Relaxed structures from a DFT study of the reaction MoO2Cl2 → MoO2Cl* + Cl* (dissociative adsorption) on bare InAs(110)

They can include metastable forms and reference structures, such as a clean host or a free molecule. Learned potentials proposed many of the starting structures, and made any amorphous part.

A slab (As30Cl2In30MoO2), relaxed in r2SCAN+rVV10 with the first 24 atoms held:
65
Lattice="12.9027 0 0 0 12.1648 0 0 0 27.5" pbc="T T F"
As 2.15 1.718 6.001
As 6.451 1.719 6
As 10.752 1.718 6.001
As 2.151 7.801 6
As 6.451 7.801 6
As 10.752 7.801 6
In 0 0.429 6.723
In 4.301 0.43 6.723
In 8.601 0.43 6.723
In 0 6.512 6.723
In 4.301 6.512 6.723
In 8.602 6.512 6.723
In 2.15 3.001 8.326
In 6.451 3 8.326
In 10.753 3.001 8.326
In 2.151 9.083 8.326
In 6.451 9.083 8.326
In 10.752 9.083 8.326
As 0 4.536 8.421
As 4.301 4.535 8.42
As 8.602 4.535 8.42
As 0 10.617 8.421
As 4.301 10.618 8.421
As 8.602 10.618 8.421
In 4.301 0.027 10.549
In 8.617 0.044 10.528
As 6.445 7.579 10.534
In 0 0 10.572
As 2.145 1.558 10.568
As 6.456 1.575 10.572
As 10.766 1.579 10.577
In 12.9 6.038 10.589
In 4.273 6.055 10.574
In 8.623 6.066 10.57
As 2.135 7.613 10.56
As 10.766 7.618 10.566
In 6.471 9.199 12.615
As 8.63 10.667 12.628
As 4.293 4.494 12.713
As 8.586 4.544 12.74
As 12.898 4.475 12.734
As 0.012 10.627 12.718
As 4.291 10.646 12.663
In 2.162 9.091 12.771
In 10.754 9.117 12.767
In 2.154 2.923 12.867
In 6.451 2.949 12.869
In 10.722 2.945 12.884
In 4.147 6.447 14.407
In 0.019 6.492 14.369
In 8.81 6.518 14.411
In 12.894 0.406 14.474
In 8.535 0.222 14.607
In 4.355 0.259 14.596
As 6.444 7.687 14.847
As 2.113 7.847 15.136
As 10.848 7.883 15.147
As 2.178 1.634 15.179
As 10.704 1.627 15.178
As 6.457 1.706 15.166
O 4.939 10.675 16.023
Cl 8.196 10.201 16.191
Mo 5.847 9.423 16.782
O 4.743 8.227 17.223
Cl 6.494 10.042 18.877

A slab (As30Cl2In30MoO2), relaxed in r2SCAN+rVV10 with the first 24 atoms held:
65
Lattice="12.9027 0 0 0 12.1648 0 0 0 27.5" pbc="T T F"
As 2.15 1.718 6.001
As 6.451 1.719 6
As 10.752 1.718 6.001
As 2.151 7.801 6
As 6.451 7.801 6
As 10.752 7.801 6
In 0 0.429 6.723
In 4.301 0.43 6.723
In 8.601 0.43 6.723
In 0 6.512 6.723
In 4.301 6.512 6.723
In 8.602 6.512 6.723
In 2.15 3.001 8.326
In 6.451 3 8.326
In 10.753 3.001 8.326
In 2.151 9.083 8.326
In 6.451 9.083 8.326
In 10.752 9.083 8.326
As 0 4.536 8.421
As 4.301 4.535 8.42
As 8.602 4.535 8.42
As 0 10.617 8.421
As 4.301 10.618 8.421
As 8.602 10.618 8.421
In 4.297 0.036 10.537
In 8.617 0.043 10.53
As 6.448 7.578 10.53
In 12.899 0.003 10.57
As 2.141 1.564 10.57
As 6.457 1.578 10.575
As 10.763 1.583 10.581
In 12.898 6.041 10.587
In 4.273 6.056 10.574
In 8.622 6.06 10.575
As 2.134 7.613 10.563
As 10.763 7.616 10.566
In 6.466 9.193 12.613
As 4.285 10.641 12.633
As 8.628 10.662 12.631
As 4.297 4.499 12.719
As 12.898 4.481 12.735
As 0.007 10.627 12.717
As 8.58 4.549 12.754
In 2.158 9.093 12.776
In 10.753 9.111 12.771
In 2.154 2.93 12.87
In 6.451 2.945 12.879
In 10.719 2.956 12.888
In 0.021 6.491 14.379
In 4.148 6.458 14.408
In 8.778 6.534 14.428
In 12.893 0.408 14.471
In 4.339 0.24 14.57
In 8.541 0.236 14.593
As 6.431 7.72 14.858
As 2.114 7.852 15.146
As 10.845 7.877 15.149
As 2.179 1.63 15.176
As 10.706 1.632 15.181
As 6.442 1.68 15.172
O 4.79 10.565 15.928
Cl 8.214 10.148 16.196
Mo 5.866 9.527 16.787
O 4.972 8.262 17.444
Cl 6.394 10.635 18.715

A slab (As30Cl2In30MoO2), relaxed in r2SCAN+rVV10 with the first 24 atoms held:
65
Lattice="12.9027 0 0 0 12.1648 0 0 0 27.5" pbc="T T F"
As 2.15 1.718 6.001
As 6.451 1.719 6
As 10.752 1.718 6.001
As 2.151 7.801 6
As 6.451 7.801 6
As 10.752 7.801 6
In 0 0.429 6.723
In 4.301 0.43 6.723
In 8.601 0.43 6.723
In 0 6.512 6.723
In 4.301 6.512 6.723
In 8.602 6.512 6.723
In 2.15 3.001 8.326
In 6.451 3 8.326
In 10.753 3.001 8.326
In 2.151 9.083 8.326
In 6.451 9.083 8.326
In 10.752 9.083 8.326
As 0 4.536 8.421
As 4.301 4.535 8.42
As 8.602 4.535 8.42
As 0 10.617 8.421
As 4.301 10.618 8.421
As 8.602 10.618 8.421
As 10.753 1.473 10.499
In 0.014 6.127 10.537
In 8.585 6.128 10.534
As 2.169 1.523 10.562
As 6.434 1.524 10.561
In 4.3 6.089 10.57
As 2.162 7.665 10.582
As 6.437 7.665 10.582
As 10.751 7.66 10.574
In 0.031 12.131 10.579
In 4.302 12.106 10.6
In 8.573 12.132 10.578
In 10.748 3.088 12.565
As 0.014 4.554 12.622
As 8.582 4.554 12.618
As 4.297 4.54 12.71
In 2.145 3.015 12.763
In 6.45 3.018 12.76
As 4.303 10.568 12.769
As 8.611 10.617 12.752
As 12.894 10.615 12.754
In 2.129 9.025 12.895
In 6.477 9.022 12.898
In 10.752 9.033 12.873
In 0.137 0.433 14.431
In 4.297 0.43 14.405
In 8.455 0.44 14.421
In 4.304 6.477 14.472
In 8.679 6.289 14.572
In 12.839 6.302 14.568
As 10.749 1.697 14.829
As 6.399 1.806 15.147
As 2.194 1.802 15.15
As 2.106 7.684 15.182
As 6.505 7.676 15.183
As 10.754 7.764 15.161
O 9.363 4.402 15.932
O 12.187 4.442 15.951
Mo 10.782 3.733 16.648
Cl 10.929 1.807 17.998
Cl 10.707 4.864 18.642

A slab (As30Cl2In30MoO2), relaxed in r2SCAN+rVV10 with the first 24 atoms held:
65
Lattice="12.9027 0 0 0 12.1648 0 0 0 27.5" pbc="T T F"
As 2.15 1.718 6.001
As 6.451 1.719 6
As 10.752 1.718 6.001
As 2.15 7.801 6
As 6.451 7.801 6
As 10.752 7.801 6
In 0 0.429 6.724
In 4.301 0.43 6.723
In 8.601 0.43 6.723
In 0 6.512 6.722
In 4.301 6.512 6.723
In 8.602 6.512 6.723
In 2.15 3.001 8.326
In 6.451 3 8.326
In 10.753 3.001 8.326
In 2.151 9.083 8.326
In 6.451 9.083 8.326
In 10.752 9.083 8.326
As 0 4.536 8.421
As 4.301 4.535 8.42
As 8.602 4.535 8.42
As 0 10.617 8.421
As 4.301 10.618 8.421
As 8.602 10.618 8.421
In 4.286 0.044 10.529
In 8.604 0.031 10.545
As 6.456 7.58 10.533
In 0.003 0 10.572
As 2.138 1.58 10.578
As 6.447 1.576 10.573
As 10.761 1.559 10.568
In 0.003 6.037 10.59
In 4.28 6.064 10.572
In 8.628 6.056 10.573
As 2.137 7.617 10.566
As 10.768 7.612 10.561
In 6.433 9.199 12.615
As 4.272 10.666 12.629
As 0.005 4.476 12.735
As 4.319 4.544 12.743
As 8.609 4.495 12.714
As 8.614 10.645 12.653
As 12.891 10.627 12.72
In 2.148 9.115 12.767
In 10.742 9.091 12.772
In 2.182 2.948 12.884
In 6.453 2.947 12.872
In 10.747 2.924 12.866
In 8.761 6.448 14.408
In 4.105 6.523 14.415
In 12.886 6.491 14.371
In 0.009 0.408 14.473
In 4.367 0.227 14.601
In 8.552 0.252 14.587
As 6.466 7.694 14.848
As 10.792 7.848 15.139
As 2.058 7.881 15.148
As 2.198 1.629 15.179
As 10.724 1.633 15.177
As 6.451 1.699 15.167
O 8.016 10.639 15.991
Cl 4.713 10.185 16.187
Mo 7.06 9.444 16.783
O 8.106 8.22 17.278
Cl 6.447 10.202 18.845

A slab (As30Cl2In30MoO2), relaxed in r2SCAN+rVV10 with the first 24 atoms held:
65
Lattice="12.9027 0 0 0 12.1648 0 0 0 27.5" pbc="T T F"
As 2.15 1.718 6.001
As 6.451 1.719 6
As 10.752 1.718 6.001
As 2.151 7.801 6
As 6.451 7.801 6
As 10.752 7.801 6
In 0 0.429 6.723
In 4.301 0.43 6.723
In 8.601 0.43 6.723
In 0 6.512 6.723
In 4.301 6.512 6.723
In 8.602 6.512 6.723
In 2.15 3.001 8.326
In 6.451 3 8.326
In 10.753 3.001 8.326
In 2.151 9.083 8.326
In 6.451 9.083 8.326
In 10.752 9.083 8.326
As 0 4.536 8.421
As 4.301 4.535 8.42
As 8.602 4.535 8.42
As 0 10.617 8.421
As 4.301 10.618 8.421
As 8.602 10.618 8.421
As 6.441 1.49 10.515
In 8.613 6.131 10.526
As 2.134 1.534 10.561
As 10.769 1.523 10.558
In 0.009 6.07 10.577
In 4.293 6.096 10.561
As 2.145 7.644 10.573
As 10.776 7.646 10.567
As 6.445 7.654 10.578
In 0.003 12.115 10.596
In 4.263 12.143 10.578
In 8.62 12.148 10.564
In 6.472 3.118 12.574
As 8.648 4.556 12.611
As 0.038 4.518 12.713
As 4.289 4.567 12.705
As 4.296 10.647 12.724
As 8.588 10.553 12.689
In 2.188 2.961 12.801
In 10.778 3.018 12.754
In 2.172 9.057 12.848
As 12.893 10.585 12.763
In 6.393 9.041 12.871
In 10.746 8.999 12.873
In 8.868 0.324 14.358
In 0.036 0.429 14.424
In 12.888 6.479 14.44
In 8.522 6.308 14.546
In 4.308 6.473 14.52
As 6.477 1.506 14.729
In 4.017 0.037 14.819
As 10.81 1.788 15.145
As 2.127 1.789 15.172
As 10.696 7.684 15.171
As 2.13 7.769 15.169
As 6.457 7.788 15.176
O 7.857 4.465 15.864
Mo 6.718 3.286 16.42
Cl 4.675 4.251 16.719
Cl 4.482 10.858 16.722
O 7.283 2.561 17.818

A slab (As30Cl2In30MoO2), relaxed in r2SCAN+rVV10 with the first 24 atoms held:
65
Lattice="12.9027 0 0 0 12.1648 0 0 0 27.5" pbc="T T F"
As 2.15 1.718 6.001
As 6.451 1.719 6
As 10.752 1.718 6.001
As 2.151 7.801 6
As 6.451 7.801 6
As 10.752 7.801 6
In 0 0.429 6.723
In 4.301 0.43 6.723
In 8.601 0.43 6.723
In 0 6.512 6.723
In 4.301 6.512 6.723
In 8.602 6.512 6.723
In 2.15 3.001 8.326
In 6.451 3 8.326
In 10.753 3.001 8.326
In 2.151 9.083 8.326
In 6.451 9.083 8.326
In 10.752 9.083 8.326
As 0 4.536 8.421
As 4.301 4.535 8.42
As 8.602 4.535 8.42
As 0 10.617 8.421
As 4.301 10.618 8.421
As 8.602 10.618 8.421
As 6.45 1.487 10.51
In 4.288 6.125 10.534
As 2.139 1.532 10.554
As 10.774 1.53 10.567
In 8.607 6.106 10.553
In 12.899 6.073 10.575
As 2.128 7.646 10.57
As 10.759 7.649 10.573
As 6.455 7.657 10.58
In 0.013 12.118 10.594
In 4.268 12.138 10.58
In 8.63 12.15 10.567
In 6.418 3.116 12.566
As 4.257 4.569 12.637
As 0.028 4.518 12.709
As 8.614 4.554 12.679
As 4.281 10.622 12.711
As 8.575 10.593 12.715
In 2.174 2.953 12.797
In 10.762 3.026 12.766
In 10.766 9.061 12.846
As 0.032 10.585 12.758
In 2.197 9.002 12.875
In 6.389 9.045 12.875
In 0.032 0.426 14.424
In 8.841 0.364 14.405
In 0.048 6.477 14.438
In 8.6 6.465 14.473
In 4.39 6.314 14.591
As 6.384 1.502 14.719
In 4.012 0.016 14.799
As 10.779 7.749 15.144
As 2.126 1.779 15.163
As 10.816 1.799 15.158
As 2.215 7.701 15.189
As 6.477 7.79 15.176
O 5.119 4.468 15.882
Mo 6.278 3.297 16.413
Cl 8.331 4.26 16.662
Cl 4.479 10.832 16.699
O 5.757 2.574 17.829

A slab (As30Cl2In30MoO2), relaxed in r2SCAN+rVV10 with the first 24 atoms held:
65
Lattice="12.9027 0 0 0 12.1648 0 0 0 27.5" pbc="T T F"
As 2.15 1.718 6.001
As 6.451 1.719 6
As 10.752 1.718 6.001
As 2.15 7.801 6
As 6.451 7.801 6
As 10.752 7.801 6
In 0 0.429 6.724
In 4.301 0.43 6.723
In 8.601 0.43 6.723
In 0 6.512 6.722
In 4.301 6.512 6.723
In 8.602 6.512 6.723
In 2.15 3.001 8.326
In 6.451 3 8.326
In 10.753 3.001 8.326
In 2.151 9.083 8.326
In 6.451 9.083 8.326
In 10.752 9.083 8.326
As 0 4.536 8.421
As 4.301 4.535 8.42
As 8.602 4.535 8.42
As 0 10.617 8.421
As 4.301 10.618 8.421
As 8.602 10.618 8.421
As 6.446 1.46 10.5
In 4.283 6.132 10.533
In 8.616 6.14 10.526
As 2.13 1.523 10.554
As 10.775 1.519 10.56
In 0.001 6.082 10.573
As 2.131 7.662 10.578
As 6.45 7.666 10.583
As 10.77 7.667 10.582
In 0.005 12.1 10.605
In 4.253 12.124 10.59
In 8.638 12.13 10.58
In 6.442 3.167 12.476
As 4.256 4.57 12.637
As 8.643 4.562 12.612
In 10.778 3.027 12.746
As 0.036 4.527 12.702
As 4.292 10.634 12.741
As 8.579 10.589 12.741
In 2.172 2.954 12.787
As 0.007 10.577 12.783
In 2.188 9.023 12.889
In 6.397 9.038 12.891
In 10.743 9.027 12.894
In 0.027 0.439 14.428
In 8.839 0.416 14.371
In 0.018 6.468 14.455
In 4.371 6.33 14.584
In 8.546 6.32 14.551
As 6.425 1.586 14.713
In 4.028 0.087 14.791
As 10.82 1.826 15.148
As 2.115 1.803 15.165
As 2.193 7.697 15.189
As 10.724 7.678 15.174
As 6.468 7.768 15.181
O 5.105 4.431 15.913
O 7.903 4.42 15.906
Mo 6.5 3.486 16.258
Cl 4.68 11 16.712
Cl 6.504 2.699 18.354
